Relaxed structures from a DFT study of these cases:
- Ru (P63/mmc)
- pseudomorphic Ru on monolayer MoS2

They can include metastable forms and reference structures, such as a clean host or a free molecule. Learned potentials proposed many of the starting structures, and made any amorphous part.

Whole layers (MoRuS2), relaxed in r2SCAN+rVV10:
4
Lattice="3.1724 0 0 1.5862 2.7474 0 0 0 25.1" pbc="T T F"
S 1.586 0.916 2.056
Mo 0 0 3.59
S 1.586 0.916 5.206
Ru 3.172 1.832 6.364

Whole layers (MoRuS2), relaxed in r2SCAN+rVV10:
4
Lattice="3.1724 0 0 1.5862 2.7474 0 0 0 25.1" pbc="T T F"
S 1.586 0.916 2.064
Mo 0 0 3.611
S 1.586 0.916 5.168
Ru 1.586 0.916 7.275

Whole layers (MoRuS2, net moment 1.3 μB), relaxed in r2SCAN+rVV10:
4
Lattice="3.1724 0 0 1.5862 2.7474 0 0 0 25.1" pbc="T T F"
S 1.388 0.801 2.079
Mo 4.561 2.633 3.628
S 1.388 0.801 5.216
Ru 4.56 2.632 6.573

Whole layers (MoRuS2, net moment 1.1 μB), relaxed in PBEsol:
4
Lattice="3.1408 0 0 1.5704 2.72 0 0 0 24.85" pbc="T T F"
S 1.57 0.907 1.98
Mo 0 0 3.534
S 1.57 0.907 5.129
Ru 0 0 6.421

Whole layers (MoRuS2, net moment 1.1 μB), relaxed in rev-vdW-DF2:
4
Lattice="3.1701 0 0 1.585 2.7454 0 0 0 25.0817" pbc="T T F"
S 1.585 0.915 1.999
Mo 0 0 3.563
S 1.585 0.915 5.168
Ru 0 0 6.488

Whole layers (MoRu2S2, net moment 3.5 μB), relaxed in r2SCAN+rVV10:
5
Lattice="3.1724 0 0 1.5862 2.7474 0 0 0 25.1" pbc="T T F"
S 1.586 0.916 1.904
Mo 0 0 3.452
S 1.586 0.916 5.057
Ru 0 0 6.74
Ru 3.172 1.832 8.448

Whole layers (MoRu2S2, net moment 2.8 μB), relaxed in r2SCAN+rVV10:
5
Lattice="3.1724 0 0 1.5862 2.7474 0 0 0 25.1" pbc="T T F"
S 1.745 1.007 2.041
Mo 0.159 0.092 3.594
S 1.745 1.008 5.192
Ru 0.159 0.092 6.519
Ru 1.744 1.007 8.454

Whole layers (MoRu2S2, net moment 3 μB), relaxed in r2SCAN+rVV10:
5
Lattice="3.1724 0 0 1.5862 2.7474 0 0 0 25.1" pbc="T T F"
S 1.744 1.007 2.014
Mo 0.158 0.091 3.567
S 1.744 1.007 5.145
Ru 1.746 1.008 7.569
Ru 3.333 1.924 9.176

Whole layers (MoRu2S2, net moment 3.2 μB), relaxed in r2SCAN+rVV10:
5
Lattice="3.1724 0 0 1.5862 2.7474 0 0 0 25.1" pbc="T T F"
S 1.586 0.916 1.715
Mo 0 0 3.255
S 1.586 0.916 4.88
Ru 3.172 1.832 7.006
Ru 0 0 8.606

Whole layers (MoRu2S2, net moment 3.2 μB), relaxed in r2SCAN+rVV10:
5
Lattice="3.1724 0 0 1.5862 2.7474 0 0 0 25.1" pbc="T T F"
S 1.586 0.916 1.614
Mo 0 0 3.163
S 1.586 0.916 4.761
Ru 3.172 1.832 7.174
Ru 1.586 0.916 8.749

Whole layers (MoRu2S2, net moment 3 μB), relaxed in r2SCAN+rVV10:
5
Lattice="3.1724 0 0 1.5862 2.7474 0 0 0 25.1" pbc="T T F"
S 2.067 1.193 1.648
Mo 0.48 0.277 3.203
S 2.067 1.193 4.782
Ru 2.055 1.187 7.21
Ru 0.468 0.271 8.818

Whole layers (MoRu2S2), relaxed in PBEsol:
5
Lattice="3.1408 0 0 1.5704 2.72 0 0 0 24.85" pbc="T T F"
S 1.57 0.904 1.945
Mo 1.57 2.717 3.499
S 1.57 0.904 5.079
Ru 1.57 0.91 7.395
Ru 3.141 1.818 9.12

Whole layers (MoRu2S2), relaxed in rev-vdW-DF2:
5
Lattice="3.1701 0 0 1.585 2.7454 0 0 0 25.0817" pbc="T T F"
S 1.585 0.915 1.966
Mo 0 0 3.529
S 1.585 0.915 5.118
Ru 1.585 0.915 7.467
Ru 3.17 1.83 9.198

Whole layers (MoRu3S2, net moment 3.5 μB), relaxed in r2SCAN+rVV10:
6
Lattice="3.1724 0 0 1.5862 2.7474 0 0 0 25.1" pbc="T T F"
S 1.586 0.916 2.008
Mo 0 0 3.558
S 1.586 0.916 5.128
Ru 1.586 0.916 7.398
Ru 3.172 1.832 9.236
Ru 0 0 10.96

Whole layers (MoRu3S2, net moment 3.6 μB), relaxed in r2SCAN+rVV10:
6
Lattice="3.1724 0 0 1.5862 2.7474 0 0 0 25.1" pbc="T T F"
S 1.586 0.916 1.998
Mo 0 0 3.551
S 1.586 0.916 5.124
Ru 1.586 0.916 7.41
Ru 0 0 9.241
Ru 3.172 1.832 10.969

Whole layers (MoRu3S2, net moment 3.5 μB), relaxed in r2SCAN+rVV10:
6
Lattice="3.1724 0 0 1.5862 2.7474 0 0 0 25.1" pbc="T T F"
S 1.719 0.992 2.056
Mo 0.133 0.077 3.606
S 1.719 0.993 5.183
Ru 1.718 0.992 7.452
Ru 0.132 0.076 9.26
Ru 1.718 0.992 10.935

Whole layers (MoRu3S2, net moment 3.7 μB), relaxed in r2SCAN+rVV10:
6
Lattice="3.1724 0 0 1.5862 2.7474 0 0 0 25.1" pbc="T T F"
S 1.586 0.916 1.962
Mo 0 0 3.519
S 1.586 0.916 5.084
Ru 1.586 2.747 6.456
Ru 3.172 1.833 8.635
Ru 1.586 0.915 10.273

Whole layers (MoRu3S2, net moment 3.4 μB), relaxed in r2SCAN+rVV10:
6
Lattice="3.1724 0 0 1.5862 2.7474 0 0 0 25.1" pbc="T T F"
S 1.586 0.916 1.997
Mo 0 0 3.548
S 1.586 0.916 5.137
Ru 0 0 6.457
Ru 1.586 0.916 8.553
Ru 3.172 1.832 10.204

Whole layers (MoRu3S2, net moment 3.2 μB), relaxed in r2SCAN+rVV10:
6
Lattice="3.1724 0 0 1.5862 2.7474 0 0 0 25.1" pbc="T T F"
S 1.452 0.838 2.055
Mo 4.625 2.67 3.601
S 1.453 0.839 5.211
Ru 4.626 2.671 6.466
Ru 1.456 0.841 8.563
Ru 4.63 2.673 10.198

Whole layers (MoRu3S2, net moment 4.8 μB), relaxed in r2SCAN+rVV10:
6
Lattice="3.1724 0 0 1.5862 2.7474 0 0 0 25.1" pbc="T T F"
S 1.586 0.916 1.775
Mo 0 0 3.314
S 1.586 0.916 4.947
Ru 3.172 1.832 6.816
Ru 0 0 8.674
Ru 1.586 0.916 10.421

Whole layers (MoRu3S2, net moment 3.8 μB), relaxed in r2SCAN+rVV10:
6
Lattice="3.1724 0 0 1.5862 2.7474 0 0 0 25.1" pbc="T T F"
S 1.586 0.916 1.737
Mo 0 0 3.278
S 1.586 0.916 4.901
Ru 3.172 1.832 6.946
Ru 0 0 8.697
Ru 3.172 1.832 10.388

Whole layers (MoRu3S2, net moment 3.4 μB), relaxed in r2SCAN+rVV10:
6
Lattice="3.1724 0 0 1.5862 2.7474 0 0 0 25.1" pbc="T T F"
S 2.25 1.299 1.671
Mo 0.664 0.383 3.22
S 2.25 1.299 4.792
Ru 2.243 1.295 7.052
Ru 3.831 2.212 8.868
Ru 2.245 1.296 10.545

Whole layers (MoRu3S2, net moment 3.6 μB), relaxed in r2SCAN+rVV10:
6
Lattice="3.1724 0 0 1.5862 2.7474 0 0 0 25.1" pbc="T T F"
S 1.586 0.916 1.737
Mo 0 0 3.277
S 1.586 0.916 4.907
Ru 3.172 1.832 6.995
Ru 1.586 0.916 8.74
Ru 3.172 1.832 10.435

Whole layers (MoRu3S2, net moment 0.1 μB), relaxed in r2SCAN+rVV10:
6
Lattice="3.1724 0 0 1.5862 2.7474 0 0 0 25.1" pbc="T T F"
S 1.586 0.916 1.68
Mo 0 0 3.229
S 1.586 0.916 4.829
Ru 3.172 1.832 7.169
Ru 1.586 0.916 8.794
Ru 0 0 10.391

Whole layers (MoRu3S2, net moment 4.2 μB), relaxed in r2SCAN+rVV10:
6
Lattice="3.1724 0 0 1.5862 2.7474 0 0 0 25.1" pbc="T T F"
S 0.925 0.534 2.02
Mo 4.097 2.366 3.577
S 0.925 0.534 5.145
Ru 4.098 2.366 6.557
Ru 2.512 1.451 8.674
Ru 4.099 2.366 10.318

Whole layers (MoRu3S2, net moment 0.4 μB), relaxed in PBEsol:
6
Lattice="3.1408 0 0 1.5704 2.72 0 0 0 24.85" pbc="T T F"
S 1.57 0.907 1.955
Mo 0 0 3.513
S 1.57 0.907 5.104
Ru 0 0 6.422
Ru 1.57 0.907 8.426
Ru 0 0 10.173

Whole layers (MoRu3S2, net moment 0.5 μB), relaxed in rev-vdW-DF2:
6
Lattice="3.1701 0 0 1.585 2.7454 0 0 0 25.0817" pbc="T T F"
S 1.585 0.915 1.978
Mo 0 0 3.544
S 1.585 0.915 5.15
Ru 0 0 6.495
Ru 1.585 0.915 8.495
Ru 0 0 10.248
